Relaxed structures: amorphous Zr70Y21Hf9 oxynitride with 8% N

A learned potential made each cell by melting and quenching, and DFT then relaxed it at 0 K.

A cell of the glass, with its volume free (Hf3N5O59Y7Zr25), relaxed in r2SCAN+rVV10:
99
Lattice="10.872 0 0 0 10.872 0 0 0 10.872" pbc="T T T"
Zr 6.276 1.002 0.038
Zr 2.826 4.701 0.102
O 9.966 6.266 0.376
Zr 8.986 9.867 0.435
Y 0.395 1.669 0.647
Zr 5.924 4.196 0.717
O 1.824 9.093 0.763
O 4.687 9.261 0.779
O 3.091 6.803 0.957
Zr 0.965 7.138 0.966
O 6.247 7.082 0.979
Zr 3.141 10.522 1.322
Zr 8.223 6.462 1.55
O 7.347 10.816 1.532
O 6.352 2.365 1.667
O 8.516 8.451 1.748
O 1.72 4.977 1.756
O 10.44 10.576 1.955
O 10.415 3.005 2.078
O 2.235 1.667 2.26
O 7.293 4.62 2.33
Y 6.292 8.867 2.329
O 4.766 0.449 2.397
O 4.593 4.86 2.463
Zr 3.238 6.466 3.025
N 1.21 7.478 2.969
O 9.553 5.902 3.116
Hf 6.666 1.142 3.249
Zr 9.054 3.847 3.209
O 2.452 10.158 3.2
Y 1.4 3.411 3.29
O 7.11 7.088 3.395
Zr 0.486 9.554 3.416
O 4.452 7.968 3.665
Zr 3.535 1.038 4.012
Zr 5.911 4.307 4.038
O 8.125 2.238 4.069
O 6.439 10.206 4.221
O 2.288 5.255 4.408
N 5.32 2.319 4.504
O 9.834 8.36 4.513
O 10.592 4.026 4.583
Zr 0.378 6.273 4.632
O 7.712 4.809 4.915
Zr 8.178 7.036 5.017
O 2.288 2.308 5.1
O 0.58 10.651 5.177
Zr 5.087 9.022 5.305
O 4.999 5.253 5.509
O 3.927 10.758 5.547
O 9.749 6.089 5.923
O 1.269 7.607 5.914
N 6.609 7.836 6.19
Y 3.26 4.034 6.384
Y 9.201 4.038 6.356
Y 10.431 9.071 6.543
Y 6.137 1.521 6.644
Zr 1.292 1.134 6.661
O 3.795 8.202 6.755
O 1.301 5.113 7.076
N 10.622 2.37 7.221
O 5.843 10.275 7.208
O 8.586 10.503 7.186
Zr 5.612 6.384 7.36
O 8.886 7.797 7.537
O 7.928 2.472 7.625
O 4.648 2.499 7.736
Zr 2.143 6.942 7.656
O 2.178 2.738 7.85
O 7.083 5.133 7.825
O 3.751 5.68 7.827
O 0.249 10.676 7.908
O 2.687 0.177 8.062
Zr 7.379 9.034 8.062
Zr 4.178 9.651 8.223
Zr 9.424 1.058 8.399
O 0.476 8.028 8.38
O 9.727 5.131 8.53
Zr 0.572 3.871 8.656
N 5.615 8.035 8.835
Zr 8.051 3.974 9.226
Hf 3.387 1.893 9.28
Hf 9.747 7.124 9.301
O 2.872 8.434 9.281
O 4.75 0.359 9.742
O 1.535 5.748 9.742
Zr 1.157 9.725 9.669
O 7.741 0.148 9.797
O 9.769 2.789 9.775
O 8.267 8.401 9.902
O 6.651 2.807 10.102
O 10.346 0.177 10.193
O 1.654 3.102 10.255
O 4.701 5.4 10.406
O 2.176 0.523 10.559
Zr 4.758 7.476 10.622
O 10.639 8.523 10.66
O 7.59 5.161 10.757
O 4.139 2.977 10.871

A cell of the glass, with its volume free (Hf3N5O57Y7Zr24), relaxed in r2SCAN+rVV10:
96
Lattice="10.5471 0 0 0 10.5471 0 0 0 10.5471" pbc="T T T"
Zr 0.953 0.233 0.138
O 2.594 1.698 0.053
Zr 4.151 5.762 0.145
Zr 1.366 3.806 0.421
Zr 8.615 5.263 0.485
Zr 4.067 0.363 0.845
O 7.705 9.329 1.128
Hf 5.985 3.18 1.159
O 6.838 6.277 1.224
O 4.065 7.543 1.219
O 1.888 5.621 1.294
O 9.711 6.737 1.498
O 10.036 0.353 1.578
O 7.286 1.401 1.646
O 9.979 4.111 1.714
Zr 6.068 8.131 1.668
Zr 9.178 2.235 1.808
O 4.62 4.635 1.879
O 1.111 8.385 1.927
Zr 9.508 8.788 1.947
O 4.668 1.951 2.316
O 1.729 3.033 2.293
O 2.511 0.148 2.362
O 7.424 3.997 2.357
O 4.943 9.783 2.456
Zr 2.937 8.57 2.643
O 7.847 7.697 3.166
Y 0.225 5.542 3.256
Zr 2.823 1.913 3.43
Hf 6.969 5.74 3.421
N 5.188 7.116 3.405
Y 6.223 0.819 3.636
Zr 3.859 5.481 3.646
O 2.189 6.714 3.74
O 9.282 1.805 3.8
O 9.496 9.534 3.812
O 5.624 4.588 4.412
O 8.604 5.181 4.42
O 3.143 3.724 4.572
O 0.228 3.858 4.726
O 3.196 8.984 4.685
O 10.382 7.189 4.811
O 1.599 1.324 5.026
O 4.397 1.369 5.047
O 6.407 9.7 4.966
Hf 10.259 0.347 5.067
Zr 8.569 8.075 5.12
O 7.007 2.255 5.243
Zr 5.097 8.097 5.239
Zr 8.844 3.34 5.32
O 6.814 6.948 5.534
O 3.847 6.421 5.671
Zr 1.698 7.457 5.699
Zr 5.162 3.211 5.81
Zr 1.626 3.58 6.132
O 0.815 9.432 6.087
O 8.736 9.884 6.231
O 9.818 1.719 6.414
Y 2.805 10.461 6.361
N 1.332 5.559 6.724
Y 6.741 0.133 7.022
O 3.581 3.655 7.047
O 8.759 7.278 7.136
O 6.076 4.858 7.209
O 2.917 8.267 7.27
O 5.627 8.621 7.262
N 8.959 3.873 7.415
O 5.798 2.256 7.596
Zr 6.716 6.758 7.736
Y 3.418 5.756 7.75
O 1.393 2.674 7.933
Zr 10.036 5.735 7.914
O 3.964 0.189 8.158
Y 9.745 9.138 8.171
Zr 10.007 2.224 8.421
O 0.424 7.44 8.525
Zr 7.102 3.585 8.566
O 0.374 0.34 8.754
O 8.013 1.491 8.775
O 7.626 9.5 8.793
Y 3.835 2.406 8.864
Zr 4.021 8.644 8.97
O 7.907 5.716 9.121
N 5.127 6.801 9.099
O 2.714 6.994 9.618
O 2.929 4.358 9.704
O 5.466 4.076 9.941
N 10.513 5.185 9.869
Zr 7.13 0.166 10.283
O 5.478 1.53 10.36
O 10.5 2.224 10.515
O 7.909 3.366 10.534
Zr 0.887 7.078 10.524
O 10.291 8.947 10.457
O 5.422 9.512 10.452
O 2.728 9.601 10.483

A cell of the glass, with its volume free (Hf4N5O59Y7Zr24), relaxed in r2SCAN+rVV10:
99
Lattice="10.909 0 0 0 10.909 0 0 0 10.909" pbc="T T T"
O 1.26 2.636 0.118
O 4.831 5.496 0.082
O 1.483 5.331 0.157
O 4.459 0.47 0.283
Hf 8.972 8.986 0.263
Zr 3.482 9.507 0.259
O 9.496 2.461 0.471
O 7.045 2.602 0.534
Zr 6.483 6.595 0.5
O 4.306 3.04 0.552
O 2.068 8.094 0.787
Zr 0.012 1.065 1.176
O 9.803 4.816 1.373
Y 3.216 4.903 1.411
O 9.647 10.436 1.548
O 1.954 0.54 1.561
Zr 5.63 1.568 1.554
O 10.364 7.563 1.614
O 7.647 8.12 1.654
O 6.744 10.808 1.801
Zr 8.503 3.352 2.11
O 7.353 5.369 2.073
O 5.29 7.105 2.172
O 3.995 9.671 2.348
Zr 5.96 9.077 2.502
Zr 1.209 7.801 2.639
N 9.985 1.908 2.857
Zr 9.301 6.252 2.884
O 1.786 3.778 3.113
O 2.6 6.38 3.079
O 4.335 1.591 3.205
O 6.946 2.291 3.161
Y 8.429 0.265 3.356
O 4.601 4.459 3.386
Zr 2.712 0.274 3.469
O 1.267 9.566 3.527
Zr 6.118 6.027 3.671
N 9.272 4.353 3.96
O 10.893 6.826 4.122
Zr 0.195 3.025 4.199
O 6.761 9.739 4.217
O 7.965 6.909 4.253
Zr 2.854 4.897 4.458
O 1.431 1.337 4.611
Zr 5.454 2.723 4.663
O 9.618 10.115 4.807
O 5.477 7.461 4.937
O 6.409 4.629 5.165
O 3.045 10.303 5.388
Zr 0.559 9.729 5.547
O 1.175 4.631 5.614
O 5.102 1.048 5.743
Y 8.271 8.559 5.732
O 7.219 2.322 5.817
O 3.657 3.274 5.845
Y 5.08 9.569 5.818
Zr 8.392 4.038 5.865
O 1.756 7.975 5.905
O 9.986 2.671 5.965
O 3.522 5.874 6.199
Hf 0.256 6.415 6.2
O 10.288 8.264 6.559
Y 5.72 6.067 6.834
Y 3.058 1.109 6.908
O 9.53 5.533 6.864
O 7.056 9.989 6.909
N 0.777 0.023 7.215
Zr 6.582 1.04 7.294
Zr 2.873 7.517 7.439
O 7.431 7.379 7.51
Zr 2.755 4.299 7.553
O 7.268 4.647 7.605
O 4.817 8.06 7.561
Zr 10.542 1.829 7.681
O 1.472 2.714 7.711
O 8.61 1.053 7.922
O 4.866 10.844 7.947
N 1.541 6.044 8.048
O 4.536 5.011 8.402
Zr 8.404 5.98 8.663
O 3.708 2.661 8.86
Y 6.402 9.067 8.879
O 6.543 2.174 9.015
O 9.705 3.159 9.03
O 2.249 8.483 9.126
Zr 0.685 10.049 9.068
O 10.174 5.809 9.678
Zr 5.519 3.877 9.786
O 10.498 0.647 9.894
Hf 8.337 1.545 9.896
N 10.47 8.558 9.862
O 2.377 10.863 9.865
Zr 0.944 7.03 10.018
O 7.2 5.076 10.129
O 7.739 7.594 10.053
O 7.871 10.436 10.131
Hf 2.99 1.762 10.5
Zr 10.708 4.087 10.64
O 5.182 8.554 10.778

A cell of the glass, with its volume free (Hf3N6O59Y8Zr25), relaxed in r2SCAN+rVV10:
101
Lattice="10.9593 0 0 0 10.9593 0 0 0 10.9593" pbc="T T T"
Zr 6.963 0.374 0.26
N 0.388 10.773 0.307
Zr 6.491 8.09 0.522
O 1.81 7.607 0.63
Zr 4.63 2.543 0.743
Y 3.474 6.35 0.84
O 8.186 6.858 0.886
Zr 2.439 0.08 0.97
Zr 8.482 4.778 1.051
Zr 9.672 9.851 1.24
Zr 10.694 1.818 1.606
O 3.967 4.275 1.572
Y 0.058 6.961 1.631
O 8.971 0.722 1.72
N 6.051 1.509 1.738
O 5.295 7.105 1.886
O 6.876 9.603 1.899
O 6.769 4.506 2.111
O 3.148 1.822 2.294
O 9.229 3.219 2.44
O 0.878 3.448 2.388
O 3.716 10.151 2.466
N 0.87 0.241 2.908
O 9.626 5.774 2.9
O 9.706 8.584 2.895
O 3.24 5.896 3.187
Hf 2.791 3.688 3.256
Zr 5.518 5.598 3.31
Y 7.121 2.58 3.353
Zr 5.52 9.674 3.433
O 1.174 7.873 3.502
Zr 10.569 4.204 3.891
O 6.807 7.113 3.881
Zr 2.877 0.513 3.999
O 4.815 3.63 4.025
Zr 8.764 7.144 4.217
Zr 0.233 9.74 4.271
O 4.885 0.272 4.594
O 1.44 4.625 4.61
Zr 2.671 7.249 4.585
O 4.416 8.377 4.624
O 2.688 2.334 4.86
O 7.078 4.431 4.869
O 6.975 9.489 5.087
O 10.373 2.712 5.202
O 7.506 1.583 5.271
O 4.76 5.916 5.339
N 1.994 9.99 5.3
O 9.829 5.53 5.449
O 10.07 8.208 5.532
O 9.851 10.704 5.579
Zr 5.857 7.618 6.036
Zr 4.957 3.953 6.066
Hf 9.17 1.522 6.342
O 1.657 6.85 6.28
N 7.835 7.089 6.261
Y 6.021 0.258 6.48
Y 1.305 3.127 6.504
Zr 8.029 5.01 6.536
Zr 8.524 9.24 6.678
Zr 10.645 6.824 7.043
O 3.3 4.222 7.208
O 5.515 2.305 7.273
Zr 2.177 10.354 7.306
O 2.137 1.388 7.482
O 6.244 4.792 7.48
O 6.201 9.141 7.46
O 8.211 0.136 7.571
O 8.417 3.211 7.568
O 4.587 7.057 7.72
O 10.541 2.103 7.932
O 4.165 10.767 7.879
O 0.717 4.708 7.952
Hf 2.501 6.115 8.102
O 9.322 5.663 8.188
O 9.488 8.267 8.155
O 2.685 8.516 8.333
O 0.536 10.108 8.443
Y 3.804 1.985 8.708
O 0.744 7.063 8.824
Zr 4.675 8.983 8.945
Zr 6.898 2.847 9.074
Zr 10.05 3.848 9.14
Y 5.561 5.749 9.295
Y 10.024 0.511 9.431
O 7.133 7.332 9.579
O 3.241 5.546 9.774
Zr 9.077 6.976 9.818
O 5.137 3.687 9.921
O 5.627 1.358 9.974
O 8.154 1.59 9.99
Zr 1.242 8.796 9.955
N 7.931 4.38 10.09
O 4.763 7.506 10.441
O 2.98 9.822 10.448
O 5.851 9.769 10.427
O 8.507 9.941 10.622
O 3.022 1.631 10.734
O 10.579 2.545 10.675
O 10.253 5.431 10.907
O 10.358 8.214 10.95

A cell of the glass, with its volume free (Hf3N5O59Y7Zr25), relaxed in r2SCAN+rVV10:
99
Lattice="10.8687 0 0 0 10.8687 0 0 0 10.8687" pbc="T T T"
O 8.162 7.072 0.043
Zr 2.221 9.986 0.023
Zr 1.922 2.363 0.063
Zr 9.763 0.384 0.172
Zr 6.003 0.245 0.338
O 1.071 4.218 0.423
O 8.919 4.006 0.705
O 5.957 4.643 0.731
Zr 1.841 6.211 0.71
Zr 5.056 6.396 0.806
O 4.138 10.445 1.043
O 1.067 0.749 1.069
O 6.264 2.086 1.053
Zr 9.601 5.888 1.102
O 9.612 9.389 1.103
Zr 4.668 3.218 1.732
O 3.429 7.455 1.749
Zr 7.679 8.621 1.709
O 9.434 1.325 1.78
O 2.778 2.399 1.965
O 3.68 5.04 1.957
N 0.486 6.895 2.118
O 1.85 9.409 2.058
O 6.791 10.479 2.139
N 6.044 7.374 2.447
O 8.698 6.985 2.641
Zr 9.127 3.027 2.72
O 10.118 4.744 2.788
Zr 10.813 9.001 2.83
Zr 3.853 9.265 2.776
Zr 1.521 1.369 3.24
O 7.44 4.309 3.302
O 8.639 9.406 3.602
O 5.074 2.43 3.658
O 10.832 2.484 3.927
Y 3.583 6.044 3.897
Hf 7.171 6.276 3.865
O 2.981 10.826 3.854
Zr 7.268 0.009 4.139
Zr 0.011 6.082 4.073
O 0.381 10.658 4.115
N 8.185 1.863 4.225
O 5.343 10.102 4.346
O 3.577 8.129 4.58
O 2.62 2.368 4.701
N 0.103 8.039 4.657
Zr 6.667 3.083 4.804
O 1.734 5.325 4.758
O 5.458 5.32 4.859
O 8.991 6.051 5.145
Zr 4.135 1.107 5.151
O 6.879 7.759 5.317
Y 9.993 1.041 5.514
O 6.109 1.328 5.813
Y 9.062 8.42 5.817
Y 1.702 9.147 5.758
Zr 5.231 8.728 5.972
O 8.18 10.446 5.988
Y 1.77 3.69 6.323
O 7.273 4.2 6.388
O 3.632 10.189 6.448
O 0.888 1.72 6.644
Zr 5.591 5.336 7.039
O 3.825 1.831 7.142
O 3.682 4.578 7.125
O 4.571 7.178 7.133
O 0.162 9.957 7.108
Zr 8.868 5.316 7.171
O 10.805 4.616 7.308
O 9.497 7.182 7.614
O 1.87 7.811 7.616
O 9.343 1.198 7.725
O 5.967 9.628 7.663
O 7.119 6.369 7.911
Zr 7.638 0.19 8.05
Hf 4.115 0.052 8.283
Hf 0.514 0.777 8.312
Zr 3.918 3.18 8.66
O 5.742 4.03 8.659
O 8.538 9.407 8.661
O 1.859 3.491 8.824
Y 0.07 8.181 8.85
O 8.815 4.218 8.911
Zr 3.416 7.422 8.891
O 5.67 0.991 9.16
Zr 7.288 7.876 9.295
N 2.482 0.814 9.398
Zr 10.8 4.158 9.392
O 3.722 9.347 9.464
O 0.31 10.159 9.844
O 10.775 2.055 9.907
O 5.404 7.283 9.862
O 8.002 0.936 10.127
O 3.349 5.848 10.154
O 10.79 6.132 10.192
Y 7.241 3.353 10.268
O 1.803 7.976 10.379
O 3.924 2.899 10.676
O 6.827 9.32 10.769

A cell of the glass, with its volume free (Hf3N5O62Y9Zr25), relaxed in r2SCAN+rVV10:
104
Lattice="10.9745 0 0 0 10.9745 0 0 0 10.9745" pbc="T T T"
O 3.561 0.648 0.055
O 3.045 3.326 0.079
O 4.7 6.12 0.067
O 0.864 1.298 0.229
O 7.385 7.059 0.24
O 1.635 9.256 0.178
O 10.332 7.196 0.308
Zr 3.216 7.726 0.67
O 8.509 2.103 0.768
Zr 8.704 8.532 0.902
O 6.627 3.939 0.956
O 10.231 4.737 1.101
Zr 4.396 2.346 1.164
Y 1.121 3.321 1.189
O 1.845 6.333 1.198
Zr 2.169 10.746 1.376
Y 7.12 0.424 1.635
O 9.415 10.826 1.697
Zr 5.762 5.667 1.907
N 3.57 9.429 1.989
Y 8.57 3.817 2.157
Hf 0.13 6.348 2.23
O 4.373 4.108 2.427
O 7.35 9.261 2.356
O 2.782 1.59 2.477
O 4.178 6.895 2.5
O 5.548 1.562 2.633
O 7.617 5.81 2.658
O 10.016 8.067 2.698
O 10.381 2.526 2.814
O 1.145 4.577 2.957
O 0.841 10.698 3.076
Hf 9.913 0.675 3.507
O 7.896 0.747 3.713
O 9.77 5.272 3.676
Y 3.005 5.356 3.8
Zr 3.698 8.524 3.781
N 1.66 7.473 3.871
Y 5.413 3.133 4.157
O 5.753 5.501 4.25
Zr 0.168 8.813 4.256
Zr 7.466 9.274 4.339
O 7.607 3.388 4.357
O 5.64 8.277 4.387
Zr 2.323 0.735 4.497
Zr 10.813 3.741 4.562
Zr 7.87 5.422 4.72
O 9.431 9.954 4.689
O 1.469 2.49 4.82
O 3.81 10.343 4.822
O 9.797 1.87 5.334
O 1.283 4.875 5.419
O 7.882 7.491 5.401
O 3.516 6.858 5.523
O 0.951 10.486 5.523
O 3.916 3.982 5.562
O 6.714 10.516 5.725
Zr 7.661 1.373 5.756
O 10.643 7.481 5.771
O 5.665 1.884 5.99
Zr 5.49 6.997 6.036
O 9.512 4.584 6.196
Zr 1.531 6.712 6.322
O 3.056 1.302 6.369
Hf 2.262 3.377 6.643
O 6.809 5.487 6.589
Zr 4.739 10.953 6.681
O 4.932 8.832 6.869
Zr 10.838 0.314 7.02
O 8.839 0.518 7.188
Zr 9.091 7.446 7.168
Y 5.545 3.808 7.376
O 7.535 2.778 7.5
O 1.74 8.36 7.484
N 0.487 2.337 7.568
Zr 9.531 3.18 7.627
O 2.092 5.268 7.639
O 9.722 9.237 7.634
O 4.735 6.509 8.085
O 6.228 0.053 8.323
O 3.539 3.145 8.306
Zr 3.579 8.431 8.344
O 7.466 7.969 8.412
O 10.399 6.646 8.476
N 3.628 10.544 8.494
Zr 8.078 10.144 8.765
O 0.544 10.896 8.87
Y 2.241 1.381 9.226
O 9.068 4.062 9.43
O 6.302 4.573 9.351
Y 0.418 8.619 9.425
O 8.643 1.261 9.455
Y 3.024 5.05 9.612
Zr 6.173 6.665 9.647
O 2.444 7.246 9.726
Zr 5.115 10.634 9.992
O 0.949 4.349 10.066
Zr 10.365 5.448 10.148
O 4.781 8.546 10.099
Zr 7.357 2.91 10.161
N 9.503 9.642 10.298
O 7.016 10.063 10.726
Zr 9.952 0.603 10.827
O 5.884 1.593 10.768
